Relaxed structures: Fd-3m SrPd2(111) on Fm-3m CoSi2(111)

4 cells of SrPd2(111) on 9 of CoSi2(111), with [1-10] along [10-1]; the film is strained by +1.6% and +1.6% in the plane and −1.3% along its normal. The learned potential PET-MAD placed the film on the substrate, for up to three pairs of terminations. DFT then relaxed up to 6 Å on each side of the interface, with the rest of the substrate held and the rest of the film rigid, and the same atoms of each slab alone.

The interface (36 Co, 48 Pd, 72 Si and 24 Sr atoms), relaxed in r2SCAN+rVV10:
180
Lattice="11.2598 0 0 -5.6299 9.7513 0 0 0 38.4" pbc="T T F"
Si -0.005 2.168 6.733
Si 3.748 2.168 6.733
Si 7.501 2.168 6.733
Si -1.882 5.418 6.733
Si 1.871 5.418 6.733
Si 5.625 5.418 6.733
Si -3.759 8.669 6.733
Si -0.005 8.669 6.733
Si 3.748 8.669 6.733
Co 1.872 3.248 7.35
Co 5.626 3.248 7.35
Co 9.379 3.248 7.35
Co -0.004 6.499 7.35
Co 3.749 6.499 7.35
Co 7.502 6.499 7.35
Co -1.881 9.749 7.35
Co 1.872 9.749 7.35
Co 5.626 9.749 7.35
Si 1.873 1.083 8.127
Si 5.626 1.083 8.127
Si 9.379 1.083 8.127
Si -0.004 4.333 8.127
Si 3.749 4.333 8.127
Si 7.503 4.333 8.127
Si -1.88 7.584 8.127
Si 1.873 7.584 8.127
Si 5.626 7.584 8.127
Si 3.75 0.002 9.651
Si 7.504 0.002 9.651
Si 11.257 0.002 9.651
Si 1.874 3.252 9.651
Si 5.627 3.252 9.651
Si 9.38 3.252 9.651
Si -0.003 6.502 9.651
Si 3.75 6.502 9.651
Si 7.504 6.502 9.651
Co 1.87 1.084 10.424
Co 5.623 1.084 10.424
Co 9.377 1.084 10.424
Co -0.007 4.334 10.424
Co 3.747 4.334 10.424
Co 7.5 4.334 10.424
Co -1.883 7.585 10.424
Co 1.87 7.585 10.424
Co 5.623 7.585 10.424
Si -0.003 2.168 11.19
Si 3.75 2.168 11.19
Si 7.503 2.168 11.19
Si -1.88 5.418 11.19
Si 1.873 5.418 11.19
Si 5.626 5.418 11.19
Si -3.757 8.669 11.19
Si -0.004 8.669 11.19
Si 3.75 8.669 11.19
Si 1.851 1.105 12.733
Si 5.609 1.115 12.731
Si 9.357 1.097 12.739
Si -0.022 4.34 12.729
Si 3.729 4.346 12.727
Si 7.466 4.33 12.732
Si -1.901 7.598 12.728
Si 1.869 7.598 12.727
Si 5.588 7.596 12.733
Co -0.021 2.182 13.493
Co 3.733 2.195 13.482
Co 7.483 2.173 13.51
Co -1.915 5.412 13.459
Co 1.87 5.421 13.476
Co 5.596 5.423 13.473
Co -3.793 8.679 13.459
Co -0.002 8.697 13.453
Co 3.728 8.683 13.51
Si 3.733 0.014 14.184
Si -0.018 6.509 14.159
Si 7.478 6.508 14.221
Si 7.496 0.014 14.296
Si 11.236 0.019 14.263
Si 9.366 3.247 14.271
Si 1.86 3.26 14.265
Si 5.613 3.259 14.278
Si 3.734 6.514 14.273
Si -1.921 5.37 15.729
Si 5.591 5.415 15.742
Si -3.812 8.682 15.727
Si 0.025 8.703 15.719
Si 0 2.187 15.785
Si 3.738 2.204 15.768
Si 7.492 2.175 15.813
Si 1.889 5.41 15.758
Si 3.74 8.677 15.806
Co -0.043 6.503 16.393
Co -1.898 9.732 16.441
Co 7.476 6.498 16.516
Co 0.009 0.026 16.577
Co -1.87 3.258 16.593
Co 1.863 3.261 16.58
Co 5.62 3.265 16.599
Co 3.744 6.514 16.591
Co 1.848 9.742 16.654
Si -1.868 7.584 16.86
Si 5.523 1.019 17.194
Si 1.937 1.055 17.2
Si 9.393 1.081 17.172
Si -0.004 4.436 17.209
Si 1.734 7.512 17.183
Si 5.659 7.633 17.232
Si 3.719 4.334 17.323
Si 7.55 4.355 17.264
Pd 5.682 5.485 18.427
Pd 3.438 0.721 19.016
Pd 0.394 6.02 18.983
Pd 8.535 0.784 19.237
Sr 0.194 2.328 19.427
Sr -2.753 7.255 19.604
Sr 3.398 7.496 19.62
Sr 6.067 2.585 19.672
Pd 1.764 0.053 21.242
Pd 3.16 2.489 21.2
Pd -1.054 4.944 21.224
Pd 1.754 4.94 21.188
Pd 4.547 4.926 21.188
Pd 4.583 0.038 21.349
Pd 10.205 0.075 21.339
Pd 8.804 2.511 21.334
Pd 7.363 4.922 21.281
Pd 0.347 7.391 21.319
Pd 5.963 7.356 21.318
Pd 7.347 0.026 21.447
Sr 0.367 2.513 22.85
Sr 3.147 7.346 22.944
Sr -2.456 7.369 22.935
Sr 5.962 2.495 22.965
Pd 3.164 4.12 23.463
Pd 8.795 4.151 23.502
Pd 5.998 8.995 23.508
Pd 0.316 8.971 23.568
Sr 3.137 0.882 23.971
Sr 8.818 0.882 24.018
Sr 0.348 5.72 23.963
Sr 5.971 5.743 23.97
Pd 0.345 0.871 25.715
Pd 5.975 0.871 25.715
Pd -1.064 3.308 25.715
Pd 1.754 3.304 25.719
Pd 4.566 3.308 25.715
Pd 7.384 3.304 25.719
Pd -2.47 5.747 25.715
Pd 3.16 5.747 25.715
Pd -3.879 8.184 25.715
Pd -1.061 8.179 25.719
Pd 1.751 8.184 25.715
Pd 4.569 8.179 25.719
Sr 3.156 0.867 27.399
Sr 8.786 0.867 27.399
Sr 0.341 5.743 27.399
Sr 5.971 5.743 27.399
Pd 0.345 2.495 27.942
Pd 5.975 2.495 27.942
Pd -2.47 7.37 27.942
Pd 3.16 7.37 27.942
Sr 3.157 4.12 28.417
Sr 8.787 4.12 28.417
Sr 0.342 8.996 28.417
Sr 5.972 8.996 28.417
Pd 1.763 1.676 30.154
Pd 4.552 1.674 30.154
Pd 7.393 1.676 30.154
Pd 10.182 1.674 30.154
Pd 0.342 4.138 30.156
Pd 5.972 4.138 30.156
Pd -1.052 6.552 30.154
Pd 1.737 6.55 30.154
Pd 4.578 6.552 30.154
Pd 7.367 6.55 30.154
Pd -2.473 9.014 30.156
Pd 3.157 9.014 30.156
Sr 3.159 4.123 31.736
Sr 8.789 4.123 31.736
Sr 0.344 8.998 31.736
Sr 5.974 8.998 31.736

The strained slab of Fd-3m SrPd2(111) alone (48 Pd and 24 Sr atoms), relaxed in r2SCAN+rVV10:
72
Lattice="11.2598 0 0 -5.6299 9.7513 0 0 0 25.6" pbc="T T F"
Pd 3.149 0.871 6.506
Pd 8.777 0.873 6.506
Pd 0.333 5.748 6.506
Pd 5.962 5.748 6.506
Sr 0.339 2.496 6.756
Sr 5.966 2.498 6.756
Sr -2.48 7.369 6.756
Sr 3.148 7.377 6.756
Pd 1.733 0.044 8.62
Pd 4.579 0.046 8.617
Pd 7.364 0.043 8.62
Pd 10.208 0.048 8.618
Pd 3.158 2.511 8.62
Pd 8.787 2.512 8.62
Pd -1.082 4.92 8.62
Pd 1.762 4.921 8.618
Pd 4.548 4.919 8.62
Pd 7.393 4.923 8.617
Pd 0.344 7.387 8.62
Pd 5.972 7.388 8.62
Sr 0.344 2.491 10.24
Sr 5.975 2.49 10.239
Sr -2.47 7.366 10.239
Sr 3.161 7.364 10.239
Pd 3.158 4.116 10.835
Pd 8.787 4.117 10.835
Pd 0.343 8.992 10.835
Pd 5.973 8.993 10.835
Sr 3.156 0.867 11.326
Sr 8.786 0.866 11.326
Sr 0.342 5.743 11.326
Sr 5.972 5.742 11.326
Pd 0.341 0.869 13.041
Pd 5.971 0.869 13.041
Pd -1.068 3.307 13.041
Pd 1.75 3.302 13.044
Pd 4.562 3.307 13.041
Pd 7.38 3.302 13.044
Pd -2.474 5.745 13.041
Pd 3.156 5.745 13.041
Pd -3.883 8.182 13.041
Pd -1.065 8.178 13.044
Pd 1.747 8.182 13.041
Pd 4.565 8.178 13.044
Sr 3.152 0.866 14.725
Sr 8.782 0.866 14.725
Sr 0.338 5.741 14.725
Sr 5.967 5.741 14.725
Pd 0.341 2.493 15.268
Pd 5.971 2.493 15.268
Pd -2.474 7.369 15.268
Pd 3.156 7.369 15.268
Sr 3.153 4.119 15.743
Sr 8.783 4.119 15.743
Sr 0.339 8.994 15.743
Sr 5.968 8.994 15.743
Pd 1.759 1.675 17.48
Pd 4.548 1.673 17.48
Pd 7.389 1.675 17.48
Pd 10.178 1.673 17.48
Pd 0.338 4.136 17.482
Pd 5.968 4.136 17.482
Pd 1.733 6.548 17.48
Pd 7.363 6.548 17.48
Pd -1.056 6.55 17.48
Pd 4.574 6.55 17.48
Pd -2.477 9.012 17.482
Pd 3.153 9.012 17.482
Sr 3.155 4.121 19.062
Sr 8.785 4.121 19.062
Sr 0.34 8.997 19.062
Sr 5.97 8.997 19.062

The interface (36 Co, 48 Pd, 72 Si and 24 Sr atoms), relaxed in r2SCAN+rVV10:
180
Lattice="11.2598 0 0 -5.6299 9.7513 0 0 0 40.32" pbc="T T F"
Si -0.005 2.168 7.375
Si 3.748 2.168 7.375
Si 7.501 2.168 7.375
Si -1.882 5.418 7.375
Si 1.871 5.418 7.375
Si 5.625 5.418 7.375
Si -3.759 8.669 7.375
Si -0.005 8.669 7.375
Si 3.748 8.669 7.375
Co 1.872 3.248 7.992
Co 5.626 3.248 7.992
Co 9.379 3.248 7.992
Co -0.004 6.499 7.992
Co 3.749 6.499 7.992
Co 7.502 6.499 7.992
Co -1.881 9.749 7.992
Co 1.872 9.749 7.992
Co 5.626 9.749 7.992
Si 1.873 1.083 8.769
Si 5.626 1.083 8.769
Si 9.379 1.083 8.769
Si -0.004 4.333 8.769
Si 3.749 4.333 8.769
Si 7.503 4.333 8.769
Si -1.88 7.584 8.769
Si 1.873 7.584 8.769
Si 5.626 7.584 8.769
Si 3.75 0.002 10.293
Si 7.504 0.002 10.293
Si 11.257 0.002 10.293
Si 1.874 3.252 10.293
Si 5.627 3.252 10.293
Si 9.38 3.252 10.293
Si -0.003 6.502 10.293
Si 3.75 6.502 10.293
Si 7.504 6.502 10.293
Co 1.87 1.084 11.066
Co 5.623 1.084 11.066
Co 9.377 1.084 11.066
Co -0.007 4.334 11.066
Co 3.747 4.334 11.066
Co 7.5 4.334 11.066
Co -1.883 7.585 11.066
Co 1.87 7.585 11.066
Co 5.623 7.585 11.066
Si -0.003 2.168 11.833
Si 3.75 2.168 11.833
Si 7.503 2.168 11.833
Si -1.88 5.418 11.833
Si 1.873 5.418 11.833
Si 5.626 5.418 11.833
Si -3.757 8.669 11.833
Si -0.004 8.669 11.833
Si 3.75 8.669 11.833
Si 1.864 1.105 13.372
Si 5.616 1.091 13.374
Si 9.375 1.091 13.373
Si -0.001 4.335 13.37
Si 3.729 4.335 13.372
Si 7.495 4.328 13.372
Si -1.877 7.598 13.372
Si 1.866 7.588 13.373
Si 5.607 7.598 13.373
Co -0.007 2.176 14.131
Co 3.739 2.175 14.129
Co 7.498 2.161 14.132
Co -1.873 5.416 14.105
Co 1.865 5.42 14.131
Co 5.605 5.417 14.101
Co -3.764 8.69 14.102
Co 0.001 8.679 14.133
Co 3.732 8.681 14.131
Si 7.499 6.506 14.803
Si 3.751 0.009 14.888
Si 7.5 0.004 14.937
Si 11.248 0.009 14.887
Si 5.621 3.249 14.886
Si 9.378 3.249 14.893
Si 1.87 3.255 14.913
Si 0 6.507 14.895
Si 3.74 6.508 14.886
Si 7.512 2.146 16.409
Si 0.008 2.173 16.421
Si 3.751 2.168 16.419
Si -1.844 5.402 16.376
Si 1.876 5.41 16.422
Si 5.61 5.4 16.369
Si -3.746 8.698 16.371
Si 0.022 8.676 16.41
Si 3.739 8.678 16.406
Co -3.745 6.499 17.046
Co 1.882 3.249 17.241
Co 5.648 3.244 17.193
Co 9.381 3.247 17.201
Co 0.004 6.507 17.204
Co 3.763 6.508 17.192
Co -1.861 9.742 17.197
Co 5.631 9.742 17.192
Co 1.885 9.748 17.308
Si 7.514 4.402 17.692
Si -1.929 7.547 17.698
Si 5.701 7.545 17.678
Si 1.885 1.044 17.831
Si 5.612 1.096 17.839
Si 9.429 1.098 17.834
Si 3.795 4.349 17.823
Si 1.889 7.54 17.838
Si -0.019 4.345 17.852
Sr 7.581 2.619 20.145
Sr 4.174 8.444 20.118
Sr -0.35 8.401 20.153
Sr 1.979 3.229 20.356
Pd 0.634 0.763 22.116
Pd 3.438 0.772 22.137
Pd -0.777 3.21 22.131
Pd 4.848 3.213 22.137
Pd -2.159 5.634 22.105
Pd 0.629 5.641 22.134
Pd 3.453 5.644 22.117
Pd 6.263 5.628 22.113
Pd -3.572 8.092 22.113
Pd 6.264 0.76 22.189
Pd 9.059 0.784 22.201
Pd 2.01 8.088 22.203
Sr 4.897 8.06 23.642
Sr 7.675 3.248 23.672
Sr -0.806 8.06 23.681
Sr 2.048 3.205 23.753
Pd -0.743 1.59 24.335
Pd 4.841 1.591 24.339
Pd 2.05 6.426 24.337
Pd -3.581 6.454 24.317
Sr -0.779 4.836 24.825
Sr 4.872 4.845 24.824
Sr -3.591 9.693 24.825
Sr 2.05 9.706 24.873
Pd 0.632 2.396 26.521
Pd 3.448 2.397 26.522
Pd 6.262 2.396 26.521
Pd 9.078 2.397 26.522
Pd 2.046 4.834 26.525
Pd 7.676 4.834 26.525
Pd -2.183 7.272 26.521
Pd 0.633 7.273 26.522
Pd 3.447 7.272 26.521
Pd 6.263 7.273 26.522
Pd -0.769 9.71 26.525
Pd 4.861 9.71 26.525
Sr -0.77 4.831 28.21
Sr 4.86 4.831 28.21
Sr -3.585 9.707 28.21
Sr 2.045 9.707 28.21
Pd 2.042 3.208 28.719
Pd 7.672 3.208 28.719
Pd -0.773 8.084 28.719
Pd 4.857 8.084 28.719
Sr -0.772 1.582 29.299
Sr 4.858 1.582 29.299
Sr -3.587 6.457 29.299
Sr 2.043 6.457 29.299
Pd 2.044 1.594 30.906
Pd 7.674 1.594 30.906
Pd -2.189 4.016 30.906
Pd 0.644 4.017 30.91
Pd 3.441 4.016 30.906
Pd 6.274 4.017 30.91
Pd -0.771 6.469 30.906
Pd 4.859 6.469 30.906
Pd -5.004 8.892 30.906
Pd -2.171 8.892 30.91
Pd 0.626 8.892 30.906
Pd 3.459 8.892 30.91
Sr -0.77 1.581 32.769
Sr 4.86 1.581 32.769
Sr -3.585 6.457 32.769
Sr 2.045 6.457 32.769
Pd -0.777 4.838 33.021
Pd 4.852 4.838 33.021
Pd -3.592 9.713 33.021
Pd 2.037 9.713 33.021

The strained slab of Fd-3m SrPd2(111) alone (48 Pd and 24 Sr atoms), relaxed in r2SCAN+rVV10:
72
Lattice="11.2598 0 0 -5.6299 9.7513 0 0 0 25.6" pbc="T T F"
Sr 2.068 3.204 6.52
Sr 7.698 3.204 6.52
Sr -0.747 8.08 6.52
Sr 4.883 8.08 6.52
Pd 0.672 0.76 8.11
Pd 3.471 0.762 8.116
Pd 6.302 0.76 8.11
Pd 9.101 0.762 8.116
Pd -0.746 3.21 8.116
Pd 4.884 3.21 8.116
Pd -2.143 5.636 8.11
Pd 0.656 5.637 8.116
Pd 3.487 5.636 8.11
Pd 6.286 5.637 8.116
Pd -3.561 8.086 8.116
Pd 2.069 8.086 8.116
Sr 2.073 3.202 9.855
Sr 7.703 3.202 9.855
Sr -0.742 8.077 9.855
Sr 4.888 8.077 9.855
Pd -0.741 1.575 10.326
Pd 4.889 1.575 10.326
Pd -3.556 6.451 10.326
Pd 2.074 6.451 10.326
Sr -0.74 4.825 10.873
Sr 4.89 4.825 10.873
Sr -3.555 9.701 10.873
Sr 2.075 9.701 10.873
Pd 0.667 2.388 12.559
Pd 3.483 2.389 12.56
Pd 6.297 2.388 12.559
Pd 9.113 2.389 12.56
Pd 2.081 4.826 12.563
Pd 7.711 4.826 12.563
Pd -2.147 7.263 12.559
Pd 0.668 7.265 12.56
Pd 3.482 7.263 12.559
Pd 6.298 7.265 12.56
Pd -0.734 9.701 12.563
Pd 4.896 9.701 12.563
Sr -0.735 4.823 14.248
Sr 4.895 4.823 14.248
Sr -3.55 9.698 14.248
Sr 2.08 9.698 14.248
Pd 2.077 3.2 14.757
Pd 7.707 3.2 14.757
Pd -0.738 8.075 14.757
Pd 4.892 8.075 14.757
Sr -0.737 1.573 15.337
Sr 4.893 1.573 15.337
Sr -3.552 6.449 15.337
Sr 2.078 6.449 15.337
Pd 2.079 1.585 16.944
Pd 7.709 1.585 16.944
Pd -2.154 4.008 16.944
Pd 0.679 4.008 16.948
Pd 3.476 4.008 16.944
Pd 6.309 4.008 16.948
Pd -0.736 6.461 16.944
Pd 4.894 6.461 16.944
Pd -4.969 8.883 16.944
Pd -2.136 8.884 16.948
Pd 0.661 8.883 16.944
Pd 3.494 8.884 16.948
Sr -0.735 1.573 18.807
Sr 4.895 1.573 18.807
Sr -3.55 6.448 18.807
Sr 2.08 6.448 18.807
Pd -0.743 4.829 19.059
Pd 4.887 4.829 19.059
Pd -3.558 9.705 19.059
Pd 2.072 9.705 19.059
